Relaxed surfaces of Ti6ON5 (C2/m)

Miller indices refer to the conventional cell with roughly a = 5.2 Å, b = 9.1 Å, c = 5.2 Å, beta = 109.5°. A slab's termination, or an adsorbate's site, needn't be the most stable one. Unless it was free, the lattice is the bulk crystal's, which may come from another functional.

A (131) slab with CO added as an adsorbate (CN20O5Ti24), relaxed in RPBE with the first 24 atoms held:
50
Lattice="6.7814 0 0 -2.7069 8.1393 0 0 0 21.316" pbc="T T F"
N 4.056 1.338 6.108
N -1.346 4.076 6.112
N 2.693 5.431 6.07
N -2.703 8.134 6.128
N 1.342 2.705 6.152
O 0.005 6.773 6.181
Ti 1.97 0.78 6.329
Ti 6.059 2.034 6.304
Ti 3.445 3.362 6.303
Ti 0.719 4.628 6.311
Ti 4.643 6.047 6.293
Ti 2.125 7.534 6.309
Ti 2.699 5.426 8.205
N 2.004 0.677 8.327
Ti 3.993 1.316 8.316
O 6.103 2.032 8.329
N 3.414 3.397 8.348
Ti 5.373 4.168 8.32
N 0.671 4.73 8.32
N 4.748 6.099 8.344
N 2.05 7.465 8.324
Ti -2.665 8.027 8.342
Ti 1.454 2.758 8.37
Ti 0.025 6.77 8.408
Ti 2.036 0.679 10.401
Ti 0.623 4.709 10.431
N 4.083 1.358 10.469
N 1.38 2.724 10.498
Ti 3.444 3.303 10.493
N 5.424 4.063 10.477
O 2.729 5.423 10.464
Ti -1.966 6.132 10.5
N 0.036 6.771 10.489
Ti 2.009 7.549 10.467
N 4.075 8.124 10.494
Ti -0.65 2.021 10.596
Ti 4.188 1.412 12.51
Ti 1.315 2.817 12.504
Ti 5.406 4.079 12.51
Ti 0.074 6.67 12.483
Ti 4.005 8.078 12.506
O 2.049 0.677 12.626
N 0.694 4.74 12.631
N -0.641 2.02 12.74
N 3.401 3.344 12.671
Ti 2.786 5.402 12.715
N -1.978 6.126 12.677
N 2.049 7.476 12.65
C 2.819 5.377 14.841
O 2.853 5.357 16.003

A (131) slab with CO added as an adsorbate (CN20O5Ti24), relaxed in RPBE with the first 24 atoms held:
50
Lattice="6.7814 0 0 -2.7069 8.1393 0 0 0 21.316" pbc="T T F"
N 4.056 1.338 6.108
N -1.346 4.076 6.112
N 2.693 5.431 6.07
N -2.703 8.134 6.128
N 1.342 2.705 6.152
O 0.005 6.773 6.181
Ti 1.97 0.78 6.329
Ti 6.059 2.034 6.304
Ti 3.445 3.362 6.303
Ti 0.719 4.628 6.311
Ti 4.643 6.047 6.293
Ti 2.125 7.534 6.309
Ti 2.699 5.426 8.205
N 2.004 0.677 8.327
Ti 3.993 1.316 8.316
O 6.103 2.032 8.329
N 3.414 3.397 8.348
Ti 5.373 4.168 8.32
N 0.671 4.73 8.32
N 4.748 6.099 8.344
N 2.05 7.465 8.324
Ti -2.665 8.027 8.342
Ti 1.454 2.758 8.37
Ti 0.025 6.77 8.408
Ti 2.037 0.686 10.41
Ti 0.604 4.702 10.436
N 4.087 1.357 10.475
N 1.373 2.723 10.501
Ti 3.473 3.257 10.496
N 5.421 4.055 10.476
O 2.733 5.423 10.49
Ti -1.94 6.14 10.495
N 0.048 6.778 10.487
Ti 1.999 7.593 10.477
N 4.073 8.13 10.499
Ti -0.668 2.018 10.644
Ti 1.331 2.839 12.504
Ti 5.397 4.113 12.518
Ti 2.778 5.423 12.504
Ti 0.086 6.682 12.481
Ti 4.025 8.051 12.511
O 2.026 0.66 12.592
Ti 4.2 1.411 12.666
N -0.58 2.042 12.728
N 3.391 3.417 12.662
N 0.716 4.755 12.662
N -2.005 6.115 12.708
N 2.064 7.43 12.65
C 4.306 1.483 14.794
O 4.438 1.564 15.945
